Relaxed point defects in SnO7B4 (Pmn21)

Each is one defect in a periodic cell, named by the atoms that it adds and removes. Nearby atoms may have rearranged, and its site needn't be the most stable one. Unless it was free, the lattice is the bulk crystal's, which may come from another functional.

O in place of one B atom (B39O71Sn10, charge -1), relaxed in r2SCAN:
120
Lattice="0 -4.4513 8.4731 0 8.9027 4.2365 -10.8724 -4.4513 0" pbc="T T T"
O -6.869 -3.457 1.457
O -8.51 -1.68 1.47
O -2.392 -1.608 1.478
O -3.908 1.05 1.499
O -9.229 -3.927 1.716
O -1.522 0.639 1.861
B -8.072 -3.127 2.14
B -9.587 -0.818 2.138
B -2.689 1.47 2.075
B -1.311 -0.754 2.223
B -1.346 3.721 2.171
Sn -5.615 -1.378 2.526
O -10.364 -2.494 3.392
O -7.805 -2.997 3.504
O -9.696 -1.169 3.524
O -9.318 -5.431 3.61
O -3.065 -2.758 3.589
O -1.471 -0.989 3.615
O -7.756 1.613 3.626
O -2.958 1.689 3.586
O -9.36 3.362 3.643
O -1.493 3.549 3.576
O -3.042 6.131 3.591
O -5.413 5.632 3.832
O -5.441 -3.235 3.891
O -5.329 1.356 3.922
O -3.842 -0.563 3.988
O -6.975 3.802 3.977
O -3.86 3.838 3.979
O -6.679 -0.609 4.137
B -2.693 -1.397 4.19
B -8.122 2.965 4.224
B -2.66 3.064 4.162
B -2.7 7.493 4.225
B -6.831 -3.649 4.292
B -4.122 -3.647 4.338
B -4.021 0.835 4.325
B -6.735 5.2 4.316
B -4.093 5.231 4.332
B -6.618 0.748 4.379
Sn -10.839 1.459 4.573
Sn -10.643 -2.857 5.254
O -8.506 -6.18 5.719
O -3.933 -3.389 5.733
O -6.947 -3.326 5.742
O -2.363 -1.612 5.701
O -3.838 1.027 5.737
O -8.447 2.751 5.717
O -2.346 2.866 5.719
O -3.924 5.46 5.723
O -6.846 1.034 5.785
O -8.743 -1.77 5.898
O -10.863 -5.69 5.976
O -10.854 3.236 5.998
O -1.544 -3.802 6.121
O -9.249 0.606 6.135
O -1.436 0.689 6.055
O -0.044 3.375 6.117
O -1.562 5.16 6.133
O -9.26 -3.962 6.155
B -2.735 -2.972 6.343
Sn -5.598 -1.423 6.326
B -8.081 1.424 6.341
B -2.71 1.541 6.341
B -2.767 5.956 6.329
B -8.131 -2.962 6.417
B -1.308 -0.802 6.43
B -9.499 3.661 6.439
B -9.527 -5.37 6.472
B -1.403 3.799 6.514
B -9.474 -0.737 6.595
Sn -5.465 3.051 6.725
O -7.792 -7.281 7.827
O -3.044 -2.764 7.819
O -1.512 -0.944 7.811
O -7.801 1.64 7.842
O -3.003 1.699 7.82
O -9.386 -5.558 7.859
O -7.844 -2.814 7.895
O -1.543 3.559 7.9
O -9.359 -0.901 7.999
O -5.448 -3.293 8.121
O -5.423 1.21 8.118
O -7.022 -5.091 8.232
O -3.857 -5.047 8.221
O -6.976 -0.644 8.233
O -3.864 -0.59 8.239
O -3.907 3.848 8.264
B -2.719 -1.397 8.413
O -6.924 3.764 8.364
B -8.17 -5.942 8.478
B -8.149 -1.427 8.519
B -8.135 2.991 8.452
B -2.72 3.06 8.475
B -6.748 -3.704 8.602
B -4.12 -3.656 8.576
B -6.741 0.743 8.577
B -4.109 0.761 8.575
Sn -10.834 -7.534 8.823
Sn -10.853 1.354 8.795
Sn -10.849 -3.122 8.942
O -2.365 -1.622 9.93
O -6.91 -3.486 10.01
O -8.462 -1.687 10.002
O -0.039 -1.051 10.01
O -6.922 0.974 9.977
O -3.937 1.06 9.967
O -2.395 2.848 9.968
O -10.871 -1.218 10.255
O -1.571 0.686 10.314
O -9.31 0.579 10.397
O -9.292 -3.852 10.457
B -8.084 -3.046 10.64
B -8.118 1.388 10.583
B -2.752 1.496 10.57
B -9.524 -0.815 10.727
B -1.329 3.701 10.709
Sn -5.396 -1.432 10.898
Sn -5.44 3.046 10.949
O -1.482 3.457 12.106

O in place of one B atom (B39O71Sn10, charge -3), loosely relaxed in r2SCAN:
120
Lattice="0 -4.4513 8.4731 0 8.9027 4.2365 -10.8724 -4.4513 0" pbc="T T T"
O -6.962 -3.421 1.51
O -8.519 -1.613 1.451
O -2.319 -1.635 1.461
O -3.897 1.03 1.521
O -0.001 3.275 1.742
O -9.334 -3.83 1.795
O -1.514 0.642 1.855
B -8.19 -2.961 2.135
B -2.702 1.452 2.095
B -1.286 -0.751 2.207
B -9.549 -0.726 2.209
B -1.332 3.69 2.214
Sn -5.483 -1.57 2.46
O -7.997 -2.738 3.513
O -9.271 -5.399 3.6
O -5.174 -3.295 3.591
O -2.846 -2.796 3.57
O -9.392 -0.88 3.62
O -1.449 -0.928 3.619
O -7.833 1.642 3.6
O -3.025 1.65 3.59
O -9.396 3.414 3.635
O -1.476 3.437 3.615
O -3.049 6.132 3.568
O -5.433 1.164 3.877
O -5.432 5.574 3.913
O -6.991 -0.665 4.002
O -3.845 -0.651 3.955
O -7.027 3.829 3.984
O -3.839 3.832 3.954
B -8.193 -1.487 4.132
B -3.974 -3.62 4.232
B -2.646 -1.412 4.185
B -8.172 2.995 4.221
B -2.69 3.008 4.204
B -2.719 7.502 4.175
B -4.098 0.739 4.335
B -6.75 5.235 4.325
B -4.101 5.24 4.305
B -6.762 0.726 4.35
Sn -10.852 -3.025 4.531
Sn -10.84 1.418 4.534
O -8.577 -6.136 5.713
O -3.87 -3.39 5.663
O -8.533 -1.692 5.734
O -2.369 -1.617 5.703
O -6.959 0.953 5.733
O -3.91 0.974 5.712
O -8.47 2.783 5.711
O -2.384 2.81 5.697
O -3.831 5.48 5.695
O -7.523 -3.862 5.802
O -6.189 -3.369 5.844
O -0.045 -1.258 5.997
O -10.871 -1.231 5.97
O -10.837 3.238 6.008
O -1.526 -3.806 6.091
O -9.344 0.608 6.068
O -1.539 0.644 6.1
O -1.482 5.066 6.074
Sn -5.613 -5.421 6.188
O -9.624 -3.784 6.271
B -2.708 -2.977 6.316
B -8.133 1.398 6.338
B -2.756 1.444 6.322
B -2.635 5.919 6.287
B -8.394 -3.029 6.437
B -9.548 -0.78 6.438
B -1.354 -0.754 6.444
B -9.501 3.69 6.446
B -1.316 3.662 6.424
B -9.628 -5.247 6.472
Sn -5.49 -1.374 6.64
Sn -5.571 3.643 6.77
O -7.819 -7.237 7.836
O -3.034 -2.781 7.81
O -1.506 -0.972 7.85
O -7.921 1.523 7.824
O -3.047 1.645 7.813
O -1.471 3.426 7.826
O -9.404 -5.49 7.854
O -7.906 -2.789 7.874
O -9.4 -0.979 7.859
O -5.46 1.106 8.125
O -7.021 -5.043 8.229
O -3.857 -5.04 8.247
O -5.437 -3.224 8.222
O -3.802 3.839 8.234
O -7.004 -0.681 8.251
O -3.872 -0.639 8.259
B -8.166 -5.872 8.44
B -2.709 -1.43 8.437
B -8.1 2.954 8.443
B -2.681 2.984 8.418
O -6.84 3.508 8.39
B -8.197 -1.441 8.46
B -6.765 -3.689 8.619
B -4.112 -3.69 8.61
B -6.772 0.733 8.572
B -4.153 0.75 8.584
Sn -10.848 -7.453 8.78
Sn -10.819 1.421 8.804
Sn -0.053 1.435 8.794
O -2.358 -1.645 9.948
O -2.36 2.799 9.923
O -6.967 -3.427 10.001
O -8.506 -1.624 9.971
O -6.99 0.988 9.966
O -3.933 1.011 9.965
O -0.003 3.256 10.221
O -9.344 -3.785 10.323
O -9.36 0.624 10.404
O -1.559 0.634 10.362
B -8.158 -2.99 10.578
B -8.156 1.446 10.583
B -2.762 1.461 10.564
B -9.554 -0.777 10.71
B -1.331 3.693 10.674
Sn -5.43 -1.401 10.963
O -1.497 3.466 12.065

O in place of one B atom (B39O71Sn10, charge -5), loosely relaxed in r2SCAN:
120
Lattice="0 -4.4513 8.4731 0 8.9027 4.2365 -10.8724 -4.4513 0" pbc="T T T"
O -6.945 -3.553 1.372
O -8.507 -1.688 1.488
O -2.368 -1.666 1.47
O -3.968 1.062 1.524
O -0.061 3.28 1.654
O -1.633 0.611 1.83
O -9.3 -3.832 1.979
B -8.059 -3.051 2.099
B -2.743 1.467 2.088
B -1.381 3.752 2.134
B -9.607 -0.754 2.219
B -1.323 -0.777 2.188
Sn -5.723 -1.451 2.566
O -7.474 -2.719 3.34
O -9.449 -5.675 3.565
O -3.054 -2.77 3.596
O -1.491 -1.025 3.602
O -9.639 -0.927 3.59
O -3.005 1.713 3.588
O -1.558 3.629 3.584
O -3.022 6.102 3.584
O -7.856 1.623 3.664
O -9.339 3.533 3.661
O -5.409 5.655 3.828
O -5.366 -3.302 3.902
O -5.361 1.408 3.918
O -6.952 3.781 3.902
O -3.85 -0.541 3.986
O -3.902 3.835 3.995
Sn -10.869 -2.789 4.071
B -6.783 -3.651 4.205
B -2.722 -1.402 4.202
O -6.674 -0.527 4.179
B -8.167 3.013 4.22
B -2.698 3.068 4.209
B -6.733 5.193 4.247
B -2.641 7.436 4.217
B -4.057 -3.691 4.345
B -4.057 0.843 4.338
B -4.101 5.249 4.319
B -6.632 0.82 4.393
Sn -10.663 0.851 4.448
O -9.18 -3.557 4.638
O -7.066 -3.449 5.621
O -8.494 -6.025 5.725
O -3.907 -3.483 5.746
O -2.394 -1.639 5.698
O -3.91 1.081 5.737
O -8.477 2.812 5.706
O -2.341 2.834 5.701
O -3.912 5.452 5.715
B -8.553 -3.115 5.769
O -6.853 1.126 5.799
O -8.47 -1.651 5.956
O -0.008 -1.158 5.985
O -10.826 -1.099 5.997
O -0.017 7.784 5.965
O -1.541 -3.786 6.165
O -9.217 0.603 6.219
O -1.564 0.632 6.152
O -1.551 5.084 6.154
Sn -6.161 -1.522 6.308
B -2.691 1.452 6.336
B -2.73 5.907 6.317
B -2.746 -2.993 6.355
B -1.349 -0.742 6.448
B -8.099 1.488 6.37
B -9.593 3.66 6.446
B -1.305 3.708 6.474
B -9.594 -5.208 6.59
B -9.44 -0.83 6.569
Sn -5.401 2.992 6.659
Sn -5.496 -5.566 6.793
O -9.282 -3.844 6.811
O -7.777 -7.261 7.806
O -3.085 -2.789 7.843
O -1.501 -1.068 7.835
O -3.026 1.684 7.831
O -9.501 -5.77 7.906
O -7.784 1.695 7.859
O -1.445 3.424 7.862
O -9.391 -1.051 8.011
O -5.436 -3.472 8.137
O -7.615 -2.669 8.113
O -5.41 1.261 8.11
O -7.043 3.843 8.136
O -3.856 -0.575 8.229
O -3.81 3.836 8.211
O -3.816 -5.089 8.267
O -7.145 -5.045 8.272
O -7.028 -0.504 8.288
B -2.751 -1.411 8.413
B -8.195 3.042 8.445
B -8.228 -5.959 8.503
B -2.66 3.01 8.462
B -4.107 -3.701 8.609
Sn -10.707 -2.91 8.587
B -8.089 -1.434 8.599
B -6.739 0.85 8.594
B -4.087 0.78 8.569
B -6.785 -3.641 8.702
Sn -0.023 -3.051 8.739
Sn -0.001 6.024 8.748
O -2.413 -1.626 9.949
O -6.895 1.117 9.979
O -3.939 1.067 9.963
O -2.361 2.84 9.951
O -6.871 -3.498 10.144
O -8.423 -1.617 10.082
O -9.274 -3.823 10.305
O -10.829 -1.134 10.26
O -9.274 0.676 10.339
O -1.583 0.661 10.272
B -2.728 1.473 10.543
B -8.109 1.504 10.561
B -8.11 -3.029 10.657
B -9.515 -0.715 10.74
B -1.287 3.711 10.717
Sn -5.404 -1.392 10.863
O -1.47 3.441 12.092

O in place of one B atom (B39O71Sn10, charge -2, atomic moments summing to 0.9 μB), relaxed in r2SCAN:
120
Lattice="0 -4.4513 8.4731 0 8.9027 4.2365 -10.8724 -4.4513 0" pbc="T T T"
O -6.904 -3.479 1.406
O -2.363 -1.666 1.486
O -8.494 -1.635 1.467
O -3.928 1.032 1.522
O -0.001 3.296 1.67
O -9.285 -3.865 1.799
O -1.537 0.614 1.874
B -8.072 -3.108 2.115
B -9.549 -0.69 2.083
B -2.706 1.443 2.096
B -1.319 -0.781 2.23
B -1.321 3.699 2.2
Sn -5.612 -1.443 2.516
O -7.662 -2.982 3.447
O -9.47 -0.698 3.538
O -9.317 -5.412 3.615
O -3.048 -2.789 3.605
O -1.504 -1.009 3.632
O -7.814 1.616 3.606
O -2.982 1.651 3.61
O -9.364 3.424 3.641
O -1.449 3.453 3.612
O -3.029 6.104 3.605
O -9.555 -2.038 3.784
O -5.403 5.617 3.833
O -5.401 -3.265 3.912
O -5.368 1.367 3.908
O -6.982 3.798 3.936
O -3.875 -0.584 4.01
O -3.832 3.818 3.977
O -6.687 -0.59 4.092
B -2.723 -1.424 4.218
B -8.146 2.987 4.205
B -2.656 3.021 4.205
B -2.691 7.458 4.23
B -6.785 -3.693 4.294
B -6.672 0.775 4.329
B -4.068 0.823 4.338
B -6.738 5.194 4.276
B -4.081 5.206 4.334
B -4.089 -3.684 4.358
Sn -10.841 1.369 4.623
Sn -0.117 1.285 4.706
O -8.512 -6.104 5.713
O -6.982 -3.394 5.725
O -2.393 -1.655 5.725
O -3.93 1.049 5.748
O -8.47 2.776 5.71
O -2.341 2.797 5.724
O -3.901 5.421 5.731
O -3.919 -3.474 5.751
O -6.912 1.017 5.759
O -8.437 -1.593 5.986
O -10.852 -1.223 6.047
O -0.015 -1.183 5.987
O -10.858 3.231 6.03
O -9.359 -3.811 6.116
O -1.541 -3.813 6.139
Sn -5.893 -1.321 6.207
O -9.323 0.624 6.19
O -1.589 0.603 6.213
O -1.525 5.076 6.155
B -8.193 -2.938 6.348
B -8.137 1.433 6.344
B -2.733 5.891 6.341
B -2.759 -3.002 6.364
B -2.75 1.456 6.377
B -9.519 3.684 6.446
B -9.546 -5.222 6.458
B -9.491 -0.81 6.546
B -1.359 -0.811 6.492
B -1.301 3.676 6.482
Sn -5.435 2.998 6.715
O -7.809 -7.251 7.809
O -9.375 -5.474 7.845
O -3.063 -2.811 7.848
O -7.823 1.652 7.839
O -3.061 1.678 7.847
O -7.844 -2.828 7.917
O -1.486 -1.081 7.869
O -1.487 3.444 7.888
O -9.431 -0.992 8
O -5.444 -3.325 8.127
O -5.438 1.184 8.127
O -7.029 -0.618 8.23
O -3.863 3.829 8.233
O -7.003 -5.087 8.251
O -3.864 -5.086 8.263
O -3.843 -0.608 8.255
O -6.907 3.746 8.333
B -2.732 -1.441 8.45
B -8.169 -5.901 8.463
B -8.17 -1.441 8.51
B -8.136 3.006 8.458
B -2.706 3.016 8.471
B -6.752 -3.682 8.6
B -4.132 -3.675 8.588
B -4.108 0.736 8.597
B -6.768 0.755 8.585
Sn -10.864 -2.904 8.747
Sn -10.849 -7.446 8.8
Sn -0.002 5.854 8.83
O -6.897 -3.441 10.017
O -2.368 -1.656 9.969
O -8.436 -1.617 10.012
O -6.949 1.01 9.973
O -3.936 1.033 9.988
O -2.378 2.814 9.967
O -9.294 -3.762 10.243
O -10.862 -1.194 10.256
O -1.558 0.638 10.347
O -9.329 0.633 10.382
B -8.105 -2.995 10.585
B -8.137 1.449 10.574
B -2.731 1.444 10.578
B -9.524 -0.767 10.728
B -1.327 3.692 10.721
Sn -5.389 -1.439 10.852
Sn -5.422 3.112 10.976
O -1.491 3.449 12.11

O in place of one B atom (B39O71Sn10, charge -4, atomic moments summing to 0.8 μB), loosely relaxed in r2SCAN:
120
Lattice="0 -4.4513 8.4731 0 8.9027 4.2365 -10.8724 -4.4513 0" pbc="T T T"
O -8.496 -1.696 1.474
O -2.375 -1.648 1.479
O -3.924 1.027 1.526
O -0.052 3.274 1.659
O -9.321 -3.844 1.95
O -1.561 0.629 1.905
B -8.075 -3.068 2.08
B -2.714 1.453 2.101
B -1.372 3.738 2.128
B -1.33 -0.767 2.218
B -9.595 -0.725 2.216
Sn -5.735 -1.466 2.564
O -7.506 -2.752 3.331
O -9.435 -5.668 3.56
O -3.051 -2.784 3.595
O -1.48 -1.035 3.617
O -9.612 -0.881 3.576
O -3.001 1.691 3.606
O -1.517 3.534 3.594
O -3.022 6.103 3.596
O -7.843 1.611 3.658
O -9.354 3.473 3.662
O -5.403 5.651 3.834
O -5.386 -3.306 3.917
O -5.362 1.386 3.931
O -6.96 3.777 3.875
O -3.848 -0.559 3.992
O -3.872 3.838 3.971
B -6.805 -3.671 4.191
Sn -10.798 -2.395 4.214
B -2.72 -1.412 4.212
O -6.681 -0.556 4.171
B -8.141 2.995 4.209
B -2.716 3.041 4.213
B -6.734 5.181 4.241
B -2.662 7.443 4.217
B -4.091 5.239 4.322
B -4.074 -3.703 4.353
B -6.642 0.79 4.395
B -4.06 0.818 4.351
O -9.294 -3.522 4.602
Sn -10.763 1.418 4.551
O -7.141 -3.468 5.59
O -6.954 5.323 5.6
O -8.496 -6.036 5.719
O -3.905 -3.485 5.747
B -8.593 -3.109 5.747
O -2.386 -1.647 5.7
O -3.906 1.061 5.749
O -8.471 2.799 5.699
O -2.355 2.842 5.705
O -3.9 5.435 5.719
O -6.876 1.085 5.799
O -8.503 -1.646 5.93
O -10.847 -1.176 6.028
O -0.006 -1.178 5.996
O -0.013 7.71 5.966
O -1.548 0.64 6.119
O -1.527 5.106 6.131
O -1.54 -3.8 6.177
O -9.271 0.624 6.215
Sn -6.156 -1.556 6.311
B -2.69 1.442 6.342
B -2.739 5.912 6.333
B -2.746 -3.002 6.356
B -1.343 -0.739 6.433
B -8.113 1.463 6.371
B -9.565 3.671 6.451
B -1.323 3.718 6.467
B -9.592 -5.213 6.575
B -9.449 -0.809 6.554
Sn -5.41 2.974 6.655
Sn -5.497 -5.672 6.79
O -9.301 -3.845 6.785
O -7.766 -7.258 7.801
O -3.073 -2.788 7.844
O -1.5 -1.047 7.833
O -3.01 1.675 7.833
O -9.487 -5.758 7.903
O -7.792 1.672 7.859
O -1.47 3.463 7.858
O -9.386 -1.039 8.002
O -7.624 -2.678 8.096
O -5.407 1.258 8.111
O -7.039 3.818 8.129
O -3.81 -5.084 8.241
O -5.424 -3.435 8.153
O -3.857 -0.579 8.238
O -3.835 3.82 8.225
O -7.124 -5.044 8.265
O -7.012 -0.518 8.289
B -2.752 -1.412 8.409
B -8.189 3.016 8.437
B -8.206 -5.954 8.502
B -2.669 3.013 8.461
B -4.101 -3.699 8.602
Sn -10.687 -2.899 8.568
B -8.082 -1.435 8.586
B -6.733 0.837 8.59
B -4.086 0.777 8.572
B -6.77 -3.64 8.688
Sn -0.02 -2.944 8.691
Sn -10.866 1.572 8.76
O -2.396 -1.638 9.949
O -6.892 1.111 9.976
O -3.936 1.073 9.965
O -2.349 2.83 9.951
O -6.858 -3.488 10.136
O -8.418 -1.617 10.073
O -9.26 -3.819 10.281
O -10.826 -1.147 10.26
O -1.582 0.647 10.32
O -9.271 0.662 10.364
B -2.724 1.466 10.549
B -8.102 -3.032 10.649
B -8.108 1.495 10.563
B -9.509 -0.73 10.73
B -1.285 3.702 10.709
Sn -5.408 -1.464 10.835
O -1.454 3.405 12.101

O in place of one Sn atom (B40O71Sn9, charge -2), loosely relaxed in r2SCAN:
120
Lattice="0 -4.4513 8.4731 0 8.9027 4.2365 -10.8724 -4.4513 0" pbc="T T T"
O -6.862 -3.333 1.502
O -2.383 -1.728 1.465
O -8.49 -1.633 1.497
O -4.017 1.124 1.492
O 0 3.493 1.763
O -9.127 -3.956 1.88
O -1.751 0.497 1.879
O -0.003 2.055 1.857
B -8.132 -3.041 2.089
B -2.746 1.413 2.084
B -1.367 -0.787 2.215
B -9.449 -0.692 2.214
B -1.424 3.762 2.212
Sn -5.445 -1.541 2.393
O -9.394 -5.539 3.626
O -7.809 -2.798 3.614
O -3.082 -2.816 3.597
O -1.484 -1.093 3.624
O -9.369 -1.019 3.618
O -7.767 1.667 3.594
O -3.066 1.659 3.611
O -9.379 3.386 3.627
O -1.505 3.435 3.616
O -3.101 6.118 3.594
O -5.443 -3.27 3.879
O -5.424 1.189 3.874
O -5.439 5.65 3.855
O -6.996 -0.627 3.984
O -3.854 -0.624 4.005
Sn -0.007 1.607 4.023
O -3.878 3.827 3.991
O -7.008 3.848 4.058
B -8.156 -1.453 4.236
B -2.704 -1.46 4.232
B -8.158 3.009 4.234
B -2.717 3.001 4.236
B -2.716 7.456 4.232
B -6.777 -3.695 4.348
B -4.106 -3.693 4.344
B -6.749 0.758 4.333
B -4.095 0.759 4.345
B -6.77 5.245 4.341
B -4.12 5.215 4.329
Sn -0.008 6.077 4.519
O -8.492 -6.121 5.718
O -3.937 -3.459 5.746
O -6.923 -3.445 5.746
O -8.478 -1.658 5.716
O -2.388 -1.674 5.718
O -6.916 0.982 5.74
O -3.962 1.021 5.748
O -8.499 2.72 5.704
O -2.398 2.794 5.717
O -3.969 5.442 5.738
O -0.004 -1.185 6.01
O -0.005 3.263 5.993
O -0.004 7.708 5.999
O -9.292 -3.833 6.124
O -9.303 0.594 6.136
O -1.593 0.616 6.123
O -1.58 5.048 6.142
O -1.556 -3.826 6.153
B -8.157 -3.039 6.324
B -8.14 1.395 6.328
B -2.723 1.413 6.327
B -2.743 5.85 6.33
B -2.723 -3.018 6.351
B -9.568 -0.787 6.444
B -1.313 3.666 6.446
B -9.555 -5.187 6.489
B -1.328 -0.739 6.489
B -9.513 3.663 6.452
Sn -5.402 -1.47 6.671
Sn -5.433 2.938 6.663
O -7.813 -7.239 7.84
O -7.809 -2.806 7.844
O -3.065 -2.792 7.836
O -7.806 1.631 7.835
O -3.076 1.644 7.845
O -9.374 -5.437 7.867
O -9.389 -1.067 7.859
O -1.508 -0.987 7.866
O -1.491 3.379 7.861
O -5.443 -3.262 8.07
O -5.449 1.185 8.11
O -6.998 -0.633 8.224
O -7.014 3.818 8.234
O -3.882 3.819 8.22
O -6.988 -5.085 8.269
O -3.878 -5.059 8.283
O -3.898 -0.638 8.262
B -8.223 -5.899 8.469
B -8.163 -1.454 8.457
B -2.662 -1.446 8.466
B -8.179 2.987 8.468
B -2.72 2.996 8.459
B -6.767 -3.684 8.568
B -4.109 -3.652 8.571
B -6.781 0.76 8.584
B -4.116 0.758 8.582
Sn -0.007 1.578 8.632
Sn -0.009 6.041 8.823
O -6.883 -3.397 9.97
O -8.464 -1.628 9.957
O -2.387 -1.628 9.968
O -6.943 1.002 9.983
O -3.984 1.036 9.979
O -2.418 2.825 9.957
O -0.004 3.25 10.239
O -9.24 -3.782 10.368
O -9.322 0.625 10.394
O -1.626 0.675 10.368
B -8.093 -2.971 10.57
B -8.156 1.436 10.591
B -2.782 1.478 10.568
B -9.555 -0.752 10.715
B -1.325 3.7 10.714
Sn -5.405 -1.512 10.864
Sn -5.482 3.007 10.938
O -1.501 3.394 12.1

O in place of one Sn atom (B40O71Sn9, charge -4), loosely relaxed in r2SCAN:
120
Lattice="0 -4.4513 8.4731 0 8.9027 4.2365 -10.8724 -4.4513 0" pbc="T T T"
O -6.755 -3.235 1.451
O -8.518 -1.669 1.466
O -2.451 -1.693 1.458
O -4.087 1.165 1.467
O -8.85 -4.093 1.639
O -1.855 0.525 1.742
O -0.01 3.526 1.705
B -8.073 -3.053 2.017
B -2.8 1.441 2.054
B -9.549 -0.781 2.224
B -1.434 -0.715 2.171
B -1.336 3.69 2.234
Sn -5.451 -1.529 2.345
B -9.931 -4.556 2.412
O -10.611 -3.451 2.819
O -7.706 1.63 3.537
O -9.416 -5.454 3.626
O -7.831 -2.826 3.565
O -3.123 -2.79 3.588
O -9.381 -1.01 3.614
O -1.549 -1.03 3.602
O -3.075 1.654 3.599
O -9.316 3.36 3.632
O -1.497 3.425 3.619
O -3.086 6.117 3.589
O -5.42 1.17 3.831
O -5.411 5.668 3.789
O -5.457 -3.249 3.852
O -6.988 -0.683 3.911
O -3.873 3.829 3.986
O -6.943 3.874 4
O -3.888 -0.615 4.067
B -8.191 -1.472 4.192
B -2.74 -1.445 4.226
B -2.695 3.004 4.232
B -2.727 7.468 4.224
B -6.792 -3.668 4.313
B -4.131 -3.688 4.33
B -6.729 0.696 4.288
B -4.105 0.784 4.338
B -8.072 2.987 4.262
B -4.107 5.223 4.302
B -6.727 5.268 4.296
Sn -10.737 1.78 4.567
Sn -0.06 1.548 4.678
O -8.245 2.619 5.607
O -8.524 -6.146 5.696
O -3.944 -3.466 5.73
O -6.9 -3.402 5.714
O -8.497 -1.666 5.694
O -2.384 -1.705 5.709
O -6.84 0.803 5.721
O -4.025 1.093 5.743
O -2.391 2.795 5.726
O -4.003 5.46 5.715
O -0.023 -1.129 5.974
O -0.072 7.829 5.997
O -9.214 -3.879 6.127
O -1.555 -3.841 6.143
O -9.247 0.641 6.119
O -0.01 3.474 6.127
O -1.637 5.109 6.141
O -1.742 0.542 6.177
B -8.048 1.393 6.242
B -2.719 -3.052 6.33
B -8.128 -3.006 6.312
B -2.783 5.887 6.316
B -2.785 1.448 6.353
B -9.526 -5.228 6.456
B -1.382 -0.789 6.484
B -9.569 -0.681 6.525
B -1.322 3.779 6.54
Sn -5.439 -1.4 6.644
Sn -5.494 2.963 6.631
O -7.799 -7.238 7.809
O -9.402 -5.476 7.849
O -7.809 -2.789 7.818
O -3.088 -2.793 7.821
O -7.77 1.653 7.8
O -1.485 -1.054 7.871
O -9.326 -0.967 7.887
O -3.089 1.673 7.852
O -1.557 3.488 7.902
O -5.459 -3.278 8.018
O -5.437 1.199 8.1
O -7.021 -5.08 8.229
O -6.953 -0.631 8.238
O -3.869 -0.615 8.244
O -7.011 3.834 8.235
O -3.937 3.82 8.226
O -3.901 -5.052 8.254
B -8.198 3.03 8.379
B -8.232 -5.926 8.462
B -6.774 -3.679 8.527
B -4.139 -3.64 8.548
B -2.671 -1.469 8.475
B -8.16 -1.433 8.462
B -2.729 3.032 8.475
B -6.775 0.783 8.568
B -4.107 0.779 8.579
Sn -10.831 1.72 8.661
Sn -10.87 -3.441 8.835
O -6.867 -3.411 9.923
O -8.44 -1.65 9.949
O -2.4 -1.638 9.961
O -6.94 1.019 9.965
O -3.988 1.045 9.975
O -2.432 2.82 9.966
O -9.216 -3.828 10.336
O -10.866 -1.232 10.299
O -9.316 0.599 10.384
O -1.642 0.643 10.357
B -8.07 -2.998 10.549
B -8.169 1.418 10.565
B -2.777 1.48 10.565
B -9.555 -0.778 10.716
B -1.295 3.697 10.714
Sn -5.433 -1.485 10.859
Sn -5.476 3.033 10.896
O -1.516 3.412 12.108
